Relaxed structures: R3m Ga3PO7(11-20) on F-43m SiC(100)

2 cells of Ga3PO7(11-20) on 6 of SiC(100), with [1-102] along [01-1]; the film is strained by −3.1% and −4.5% in the plane and +4.2% along its normal. The learned potential PET-MAD placed the film on the substrate, for up to three pairs of terminations. DFT then relaxed up to 6 Å on each side of the interface, with the rest of the substrate held and the rest of the film rigid, and the same atoms of each slab alone.

The interface (54 C, 30 Ga, 70 O, 10 P and 54 Si atoms), relaxed in r2SCAN+rVV10:
218
Lattice="0 6.1523 0 -9.2285 -3.0762 0 0 0 56" pbc="T T F"
Si -7.7 -1.528 7.611
Si -4.624 1.548 7.611
Si -1.548 4.625 7.611
C -7.69 -2.406 9.251
C -7.691 -0.663 9.254
C -4.614 0.67 9.251
C -4.614 2.413 9.254
C -1.538 3.746 9.251
C -1.538 5.489 9.254
Si -6.152 0.004 10.191
Si -3.078 0.002 10.191
Si 0 0.004 10.191
Si -6.154 3.078 10.191
Si -3.076 3.081 10.191
Si -0.002 3.078 10.191
C -6.071 -1.535 11.295
C -9.147 1.541 11.295
C -6.234 1.541 11.297
C -2.994 1.541 11.295
C -0.082 1.541 11.297
C -3.158 4.617 11.297
Si -7.691 -1.536 12.358
Si -4.615 -1.536 12.428
Si -7.691 1.54 12.428
Si -4.615 1.541 12.358
Si -1.538 1.54 12.428
Si -1.539 4.617 12.358
C -7.691 -0.013 13.478
C -4.615 0.017 13.477
C -1.538 -0.013 13.478
C -7.691 3.093 13.477
C -4.615 3.063 13.478
C -1.538 3.093 13.477
Si -6.152 0 14.563
Si -3.076 0 14.563
Si 0 0 14.563
Si -6.152 3.076 14.563
Si -3.076 3.076 14.563
Si 0 3.076 14.563
C -6.152 -1.538 15.651
C -6.152 1.538 15.651
C -3.076 1.538 15.651
C 0 1.538 15.651
C -3.076 4.614 15.651
C 0 4.614 15.651
Si -7.69 -1.538 16.738
Si -4.614 -1.538 16.738
Si -7.69 1.538 16.738
Si -4.614 1.538 16.738
Si -1.538 1.538 16.738
Si -1.538 4.614 16.738
C -7.69 0 17.826
C -4.614 0 17.826
C -1.538 0 17.826
C -7.69 3.076 17.826
C -4.614 3.076 17.826
C -1.538 3.076 17.826
Si -6.152 0 18.914
Si -3.076 0 18.914
Si 0 0 18.914
Si -6.152 3.076 18.914
Si -3.076 3.076 18.914
Si 0 3.076 18.914
C -6.152 -1.538 20.001
C -6.152 1.538 20.001
C -3.076 1.538 20.001
C 0 1.538 20.001
C -3.076 4.614 20.001
C 0 4.614 20.001
Si -7.69 -1.538 21.089
Si -4.614 -1.538 21.089
Si -7.69 1.538 21.089
Si -4.614 1.538 21.089
Si -1.538 1.538 21.089
Si -1.538 4.614 21.089
C -7.696 0 22.185
C -4.607 -0.003 22.178
C -1.539 0.001 22.173
C -7.693 3.076 22.177
C -4.613 3.079 22.173
C -1.532 3.077 22.175
Si -6.148 -0.003 23.257
Si -3.066 -0.001 23.27
Si -0.005 0.003 23.265
Si -6.152 3.075 23.26
Si -3.071 3.085 23.254
Si -0.007 3.071 23.284
C -6.15 -1.541 24.346
C -6.144 1.537 24.328
C -3.062 1.563 24.336
C -9.22 -1.562 24.374
C -3.075 4.6 24.366
C -0.018 4.636 24.369
Si -4.635 -1.472 25.449
Si -7.677 1.454 25.42
Si -4.601 1.491 25.412
Si -1.545 1.545 25.44
Si -7.651 -1.494 25.474
Si -1.556 4.62 25.474
C -7.705 0.012 26.493
C -4.624 0.033 26.471
C -7.632 3.011 26.517
C -4.602 3.091 26.522
C -1.663 0.052 26.589
C -1.446 3.039 26.591
Si -6.111 2.773 27.348
Si -9.096 -0.129 27.54
Si -3.262 0.027 27.549
Ga -0.017 6.142 27.571
Ga -3.025 3.249 27.675
O -8.928 -1.483 28.496
O -2.947 4.916 28.564
O -0.198 4.245 28.683
O -5.956 2.222 28.884
O -3.805 0.886 29.06
P -4.715 1.923 29.788
O -3.723 3.088 29.825
Ga -3.87 -1.165 30.207
O -5.604 -0.958 30.226
P -8.957 1.271 30.207
O -8.231 2.585 30.208
Ga -8.696 -1.751 30.435
O -7.987 0.098 30.354
O -1.258 1.448 30.439
O -5.218 1.584 31.17
O -0.856 4.223 31.198
Ga -6.466 -0.189 31.649
O -2.985 -0.541 31.736
O -7.481 -1.844 31.902
Ga -2.19 1.155 31.89
O -7.365 1.145 32.725
O -2.865 2.666 32.687
Ga -2.015 4.342 32.713
Ga -6.756 2.894 32.776
O -5.42 -0.826 33.079
O -0.837 0.662 33.09
P -9.216 -2.127 34.311
O -8.4 -0.866 34.311
P -4.602 -0.589 34.311
O -3.786 0.672 34.311
Ga -8.415 0.961 34.309
Ga -3.801 2.499 34.309
O -5.624 2.789 34.308
O -8.08 2.95 34.308
O -1.009 4.327 34.308
O -3.466 4.488 34.308
O -5.403 -0.824 35.572
O -0.789 0.714 35.572
O -7.421 1.109 35.893
O -2.806 2.647 35.893
Ga -6.654 2.817 35.881
Ga -2.04 4.355 35.881
O -7.423 -1.967 36.836
O -2.809 -0.429 36.836
Ga -6.656 -0.261 36.848
Ga -2.041 1.277 36.848
O -5.407 2.256 37.165
O -0.793 3.794 37.165
Ga -8.415 -2.115 38.421
Ga -3.801 -0.577 38.421
O -5.624 -0.287 38.42
O -8.08 -0.126 38.42
P -9.216 0.949 38.423
O -1.009 1.251 38.42
O -3.466 1.412 38.42
O -8.4 2.21 38.423
P -4.602 2.487 38.423
O -3.786 3.748 38.423
O -5.403 2.252 39.684
O -0.789 3.79 39.684
O -7.421 -1.967 40.005
O -2.806 -0.429 40.005
Ga -6.654 -0.259 39.993
Ga -2.04 1.279 39.993
O -7.423 1.109 40.947
O -2.809 2.647 40.947
Ga -6.656 2.815 40.959
Ga -2.041 4.353 40.959
O -5.407 -0.82 41.276
O -0.793 0.718 41.276
P -9.216 -2.127 42.535
O -8.4 -0.866 42.535
P -4.602 -0.589 42.535
O -3.786 0.672 42.535
Ga -8.415 0.961 42.533
Ga -3.801 2.499 42.533
O -5.624 2.789 42.532
O -8.08 2.95 42.531
O -1.009 4.327 42.532
O -3.466 4.488 42.531
O -5.368 -0.816 43.822
O -0.754 0.722 43.822
O -7.323 1.1 44.07
O -2.709 2.638 44.07
Ga -6.655 2.832 44.106
Ga -2.041 4.37 44.106
O -7.539 -1.966 44.981
O -2.925 -0.428 44.981
Ga -6.709 -0.324 45.055
Ga -2.095 1.215 45.055
O -5.278 2.645 45.345
O -0.664 4.183 45.345
O -7.909 2.216 46.511
O -3.295 3.754 46.511
Ga -8.462 -2.115 46.618
O -5.666 -0.655 46.649
Ga -3.848 -0.577 46.618
O -8.164 -0.179 46.55
O -1.052 0.883 46.649
P -8.963 1.125 46.55
O -3.55 1.359 46.55
P -4.349 2.663 46.55
Ga -6.21 -1.874 47.946
Ga -1.596 -0.336 47.946
O -5.151 2.822 47.877
O -0.537 4.36 47.877
O -7.866 -2.062 48.393
O -3.252 -0.524 48.393

The strained slab of R3m Ga3PO7(11-20) alone (30 Ga, 70 O and 10 P atoms), relaxed in r2SCAN+rVV10:
110
Lattice="0 6.1523 0 -9.2285 -3.0762 0 0 0 33.6" pbc="T T F"
O -8.792 -2.097 6.775
O -2.597 -0.568 7.069
Ga -0.978 0.099 7.395
O -0.866 3.668 7.428
O -4.058 1.72 7.588
O -6.123 3.196 7.621
Ga -2.43 2.807 7.788
Ga -7.677 -2.055 8.197
Ga -3.786 -0.411 8.427
P -4.958 2.691 8.43
O -7.989 -0.048 8.622
O -3.794 3.773 8.632
O -5.526 -0.295 8.662
P -9.226 0.823 8.712
O -1.599 1.442 8.669
O -8.941 2.329 8.699
O -5.308 2.188 9.823
O -0.783 3.591 9.992
O -7.315 -1.996 10.069
Ga -6.558 -0.224 10.137
O -2.825 -0.433 10.158
Ga -2.075 1.225 10.406
O -7.386 1.119 11.14
Ga -6.607 2.82 11.129
O -2.865 2.667 11.152
Ga -2.044 4.366 11.167
O -5.395 -0.82 11.508
O -0.728 0.682 11.473
P -9.188 -2.121 12.745
O -8.371 -0.86 12.745
P -4.573 -0.583 12.745
O -3.757 0.678 12.745
Ga -8.386 0.967 12.743
Ga -3.772 2.505 12.743
O -5.595 2.795 12.742
O -8.052 2.956 12.741
O -0.981 4.333 12.742
O -3.438 4.494 12.741
O -5.375 -0.819 14.005
O -0.76 0.72 14.005
O -7.392 1.115 14.327
O -2.778 2.653 14.327
Ga -6.626 2.823 14.315
Ga -2.012 4.361 14.315
O -7.395 -1.961 15.269
O -2.78 -0.423 15.269
Ga -6.627 -0.255 15.281
Ga -2.013 1.283 15.281
O -5.379 2.262 15.598
O -0.765 3.8 15.598
Ga -8.386 -2.109 16.854
Ga -3.772 -0.571 16.854
O -5.595 -0.281 16.853
O -8.052 -0.12 16.853
P -9.188 0.955 16.856
O -0.981 1.257 16.853
O -3.438 1.418 16.853
O -8.371 2.216 16.856
P -4.573 2.493 16.856
O -3.757 3.754 16.856
O -5.375 2.258 18.117
O -0.76 3.796 18.117
O -7.392 -1.961 18.438
O -2.778 -0.423 18.438
Ga -6.626 -0.253 18.426
Ga -2.012 1.285 18.426
O -7.395 1.115 19.381
O -2.78 2.653 19.381
Ga -6.627 2.821 19.392
Ga -2.013 4.359 19.392
O -5.379 -0.814 19.71
O -0.765 0.724 19.71
P -9.188 -2.121 20.968
O -8.371 -0.86 20.968
P -4.573 -0.583 20.968
O -3.757 0.678 20.968
Ga -8.386 0.967 20.966
Ga -3.772 2.505 20.966
O -5.595 2.795 20.965
O -8.052 2.956 20.965
O -0.981 4.333 20.965
O -3.438 4.494 20.965
O -5.339 -0.81 22.256
O -0.725 0.728 22.256
O -7.295 1.106 22.503
O -2.68 2.644 22.503
Ga -6.627 2.838 22.539
Ga -2.012 4.376 22.539
O -7.511 -1.96 23.415
O -2.897 -0.422 23.415
Ga -6.68 -0.318 23.488
Ga -2.066 1.22 23.488
O -5.249 2.651 23.779
O -0.635 4.189 23.779
O -7.88 2.222 24.944
O -3.266 3.76 24.944
O -8.136 -0.173 24.983
P -8.934 1.131 24.984
O -3.521 1.365 24.983
P -4.32 2.669 24.984
Ga -8.434 -2.109 25.052
O -5.637 -0.65 25.082
Ga -3.819 -0.571 25.052
O -1.023 0.888 25.082
O -5.122 2.828 26.31
O -0.508 4.366 26.31
Ga -6.181 -1.868 26.379
Ga -1.567 -0.33 26.379
O -7.838 -2.056 26.827
O -3.224 -0.518 26.827

The strained slab of R3m Ga3PO7(11-20) alone (30 Ga, 70 O and 10 P atoms), relaxed in r2SCAN+rVV10:
110
Lattice="0 6.1523 0 -9.2285 -3.0762 0 0 0 33.6" pbc="T T F"
O -5.433 3.165 6.945
O -0.819 4.702 6.945
O -8.373 -1.267 7.232
O -3.759 0.272 7.232
Ga -4.669 -1.414 7.427
Ga -0.054 0.124 7.427
O -7.056 0.817 7.682
O -2.442 2.355 7.683
P -7.522 -0.506 8.293
P -2.908 1.032 8.293
Ga -6.421 2.474 8.339
Ga -1.807 4.013 8.34
O -6.158 -1.217 8.625
O -1.544 0.321 8.625
O -8.183 2.885 8.872
O -3.569 4.423 8.872
O -8.202 -0.428 9.647
O -3.588 1.11 9.647
O -5.658 2.661 10.08
O -1.044 4.2 10.08
Ga -4.833 4.339 10.231
Ga -0.219 5.877 10.231
O -5.516 -0.366 11.123
O -0.902 1.173 11.123
Ga -4.773 1.355 11.086
Ga -0.159 2.893 11.086
O -8.193 2.238 11.478
O -3.579 3.776 11.478
Ga -6.543 -0.538 12.688
O -8.366 -0.248 12.687
Ga -1.929 1 12.688
O -3.752 1.29 12.687
O -6.208 1.451 12.686
P -7.344 2.526 12.69
O -1.594 2.989 12.686
O -6.528 3.787 12.69
P -2.73 4.064 12.69
O -1.914 5.325 12.69
O -8.145 2.29 13.95
O -3.531 3.829 13.95
O -5.549 -0.39 14.271
O -0.934 1.148 14.271
Ga -4.782 1.318 14.259
Ga -0.168 2.856 14.259
O -5.551 2.686 15.214
O -0.937 4.224 15.214
Ga -4.784 4.392 15.226
Ga -0.169 5.93 15.226
O -8.15 -0.781 15.543
O -3.536 0.757 15.543
O -6.208 -1.625 16.798
P -7.344 -0.55 16.801
O -1.594 -0.087 16.798
O -6.528 0.711 16.801
P -2.73 0.988 16.801
O -1.914 2.249 16.801
Ga -6.543 2.538 16.799
O -8.366 2.828 16.798
Ga -1.929 4.076 16.799
O -3.752 4.366 16.798
O -8.145 -0.786 18.062
O -3.531 0.752 18.062
O -5.549 2.686 18.383
O -0.934 4.224 18.383
Ga -4.782 4.394 18.371
Ga -0.168 5.932 18.371
O -5.551 -0.39 19.325
O -0.937 1.148 19.325
Ga -4.784 1.316 19.337
Ga -0.169 2.854 19.337
O -8.15 2.295 19.654
O -3.536 3.833 19.654
Ga -6.543 -0.538 20.911
O -8.366 -0.248 20.91
Ga -1.929 1 20.911
O -3.752 1.29 20.91
O -6.208 1.451 20.909
P -7.344 2.526 20.913
O -1.594 2.989 20.909
O -6.528 3.787 20.913
P -2.73 4.064 20.913
O -1.914 5.325 20.913
O -8.188 2.232 22.125
O -3.574 3.77 22.125
O -5.512 -0.362 22.472
O -0.898 1.176 22.472
Ga -4.77 1.357 22.515
Ga -0.155 2.895 22.515
Ga -4.827 4.342 23.369
Ga -0.213 5.88 23.369
O -5.652 2.667 23.524
O -1.038 4.205 23.524
O -8.194 -0.427 23.946
O -3.58 1.111 23.946
O -8.185 2.883 24.731
O -3.571 4.421 24.731
O -6.162 -1.231 24.977
O -1.548 0.307 24.977
P -7.519 -0.506 25.303
P -2.905 1.032 25.303
Ga -6.42 2.484 25.262
Ga -1.805 4.022 25.262
O -7.051 0.815 25.917
O -2.437 2.353 25.917
Ga -4.67 -1.413 26.177
Ga -0.056 0.125 26.177
O -8.373 -1.263 26.366
O -3.759 0.275 26.366
O -5.434 3.166 26.667
O -0.82 4.704 26.667

The interface (54 C, 30 Ga, 70 O, 10 P and 54 Si atoms), relaxed in r2SCAN+rVV10:
218
Lattice="0 6.1523 0 -9.2285 -3.0762 0 0 0 53.76" pbc="T T F"
C -4.616 0.035 6.789
C -7.692 3.111 6.789
C -1.54 3.111 6.789
Si -5.89 0.003 7.948
Si -3.343 0.005 7.946
Si -8.966 3.08 7.948
Si -6.419 3.081 7.946
Si -2.813 3.08 7.948
Si -0.267 3.081 7.946
C -6.149 -1.536 8.997
C -9.226 1.54 8.997
C -6.156 1.541 8.997
C -3.073 1.54 8.997
C -0.004 1.541 8.997
C -3.08 4.617 8.997
Si -7.69 -1.525 10.095
Si -7.69 1.529 10.097
Si -1.537 1.529 10.097
Si -4.614 1.551 10.095
Si -4.614 4.606 10.097
Si -1.538 4.627 10.095
C -7.691 0.002 11.175
C -4.616 0.001 11.17
C -1.538 0.002 11.175
C -7.692 3.078 11.17
C -4.614 3.078 11.175
C -1.54 3.078 11.17
Si -6.152 0 12.267
Si -3.078 0 12.266
Si 0 0 12.267
Si -6.154 3.076 12.266
Si -3.076 3.077 12.267
Si -0.002 3.076 12.266
C -6.152 -1.538 13.345
C -6.152 1.538 13.345
C -3.076 1.538 13.345
C 0 1.538 13.345
C -3.076 4.614 13.345
C 0 4.614 13.345
Si -7.69 -1.538 14.433
Si -4.614 -1.538 14.433
Si -7.69 1.538 14.433
Si -4.614 1.538 14.433
Si -1.538 1.538 14.433
Si -1.538 4.614 14.433
C -7.69 0 15.52
C -4.614 0 15.52
C -1.538 0 15.52
C -7.69 3.076 15.52
C -4.614 3.076 15.52
C -1.538 3.076 15.52
Si -6.152 0 16.608
Si -3.076 0 16.608
Si 0 0 16.608
Si -6.152 3.076 16.608
Si -3.076 3.076 16.608
Si 0 3.076 16.608
C -6.152 -1.538 17.695
C -6.152 1.538 17.695
C -3.076 1.538 17.695
C 0 1.538 17.695
C -3.076 4.614 17.695
C 0 4.614 17.695
Si -7.69 -1.538 18.783
Si -4.614 -1.538 18.783
Si -7.69 1.538 18.783
Si -4.614 1.538 18.783
Si -1.538 1.538 18.783
Si -1.538 4.614 18.783
C -7.69 0 19.871
C -4.614 0 19.871
C -1.538 0 19.871
C -7.69 3.076 19.871
C -4.614 3.076 19.871
C -1.538 3.076 19.871
Si -9.22 -0.002 20.946
Si -6.154 0 20.947
Si -3.072 -0.004 20.974
Si -9.22 3.07 20.966
Si -6.163 3.075 20.964
Si -3.087 3.084 20.959
C -9.206 -1.526 22.033
C -6.158 -1.524 22.049
C -6.169 1.52 22.034
C -3.09 1.555 22.047
C -9.217 1.514 22.052
C -3.077 4.601 22.068
Si -7.682 -1.501 23.149
Si -4.633 -1.497 23.149
Si -4.647 1.552 23.127
Si -1.524 1.57 23.094
Si -7.692 1.474 23.151
Si -1.512 4.545 23.154
C -1.573 -0.004 24.076
C -4.67 0.046 24.244
C -7.668 3.045 24.169
C -4.628 3.116 24.197
C -1.452 3.011 24.3
C -7.707 -0.018 24.381
Si -0.069 0.168 25.026
Si -3.061 0.033 25.239
Si -6.127 3.006 25.237
Si -3.052 3.069 25.283
Si -6.161 0.183 25.41
Si -9.202 -0.332 25.664
O -3.117 1.546 25.965
C -2.995 4.637 26.112
C -9.102 -1.994 26.466
O -6.157 -1.256 26.485
C -6.265 1.732 26.473
O -9.178 0.774 26.986
Ga -8.106 2.541 27.308
Ga -3.275 5.015 27.846
P -6.012 -1.231 28.131
O -2.584 0.553 28.263
O -5.016 -0.08 28.419
Ga -5.428 1.804 28.354
O -5.057 3.735 28.446
Ga -0.694 3.545 28.763
O -7.275 -1.149 28.883
O -7.154 2.178 28.94
O -0.385 5.561 28.895
O -2.511 3.908 29.105
P -1.451 0.505 29.245
O -0.707 1.798 29.311
O -4.395 1.894 30.21
O -8.945 0.596 30.441
Ga -8.13 2.244 30.45
Ga -3.683 3.573 30.484
O -1.993 0.095 30.619
O -4.492 -1.093 31.275
Ga -8.311 -0.758 31.433
Ga -3.634 0.612 31.352
O -8.736 -2.539 31.481
O -6.927 1.577 31.706
O -2.386 3.144 31.739
Ga -5.366 -1.197 32.965
O -7.189 -0.907 32.964
Ga -0.752 0.341 32.965
O -2.575 0.631 32.964
O -5.031 0.792 32.963
P -6.167 1.867 32.967
O -0.417 2.33 32.963
O -5.351 3.128 32.967
P -1.553 3.405 32.967
O -0.737 4.667 32.967
O -6.968 1.632 34.227
O -2.354 3.17 34.227
O -8.986 -2.587 34.549
O -4.372 -1.049 34.549
Ga -8.22 -0.879 34.537
Ga -3.605 0.659 34.537
O -8.989 0.489 35.491
O -4.374 2.027 35.491
Ga -8.221 2.195 35.503
Ga -3.607 3.733 35.503
O -6.973 -1.44 35.82
O -2.358 0.098 35.82
P -6.167 -1.209 37.078
O -5.351 0.052 37.078
P -1.553 0.329 37.078
O -0.737 1.59 37.078
Ga -5.366 1.879 37.076
O -7.189 2.169 37.075
Ga -0.752 3.417 37.076
O -2.575 3.707 37.075
O -5.031 3.868 37.075
O -0.417 5.406 37.075
O -6.968 -1.444 38.339
O -2.354 0.094 38.339
Ga -8.22 2.197 38.648
Ga -3.605 3.735 38.648
O -8.986 0.489 38.66
O -4.372 2.027 38.66
O -8.989 -2.587 39.602
O -4.374 -1.049 39.602
Ga -8.221 -0.881 39.614
Ga -3.607 0.657 39.614
O -6.973 1.636 39.932
O -2.358 3.174 39.932
Ga -5.366 -1.197 41.188
O -7.189 -0.907 41.187
Ga -0.752 0.341 41.188
O -2.575 0.631 41.187
O -5.031 0.792 41.187
P -6.167 1.867 41.19
O -0.417 2.33 41.187
O -5.351 3.128 41.19
P -1.553 3.405 41.19
O -0.737 4.667 41.19
O -7.011 1.573 42.403
O -2.397 3.111 42.403
O -8.949 -2.559 42.749
O -4.335 -1.021 42.749
Ga -8.207 -0.84 42.792
Ga -3.593 0.698 42.792
Ga -8.264 2.145 43.646
Ga -3.65 3.683 43.646
O -9.089 0.47 43.802
O -4.475 2.008 43.802
O -7.017 -1.086 44.223
O -2.403 0.452 44.223
O -7.008 2.225 45.008
O -2.394 3.763 45.008
O -4.985 4.263 45.254
O -0.37 5.801 45.254
Ga -5.242 1.825 45.54
Ga -0.628 3.363 45.54
P -6.342 -1.165 45.58
P -1.728 0.373 45.58
O -5.874 0.157 46.194
O -1.26 1.695 46.194
Ga -8.107 2.542 46.455
Ga -3.493 4.08 46.455
O -7.196 -1.921 46.643
O -2.582 -0.383 46.643
O -8.871 0.969 46.944
O -4.257 2.507 46.944
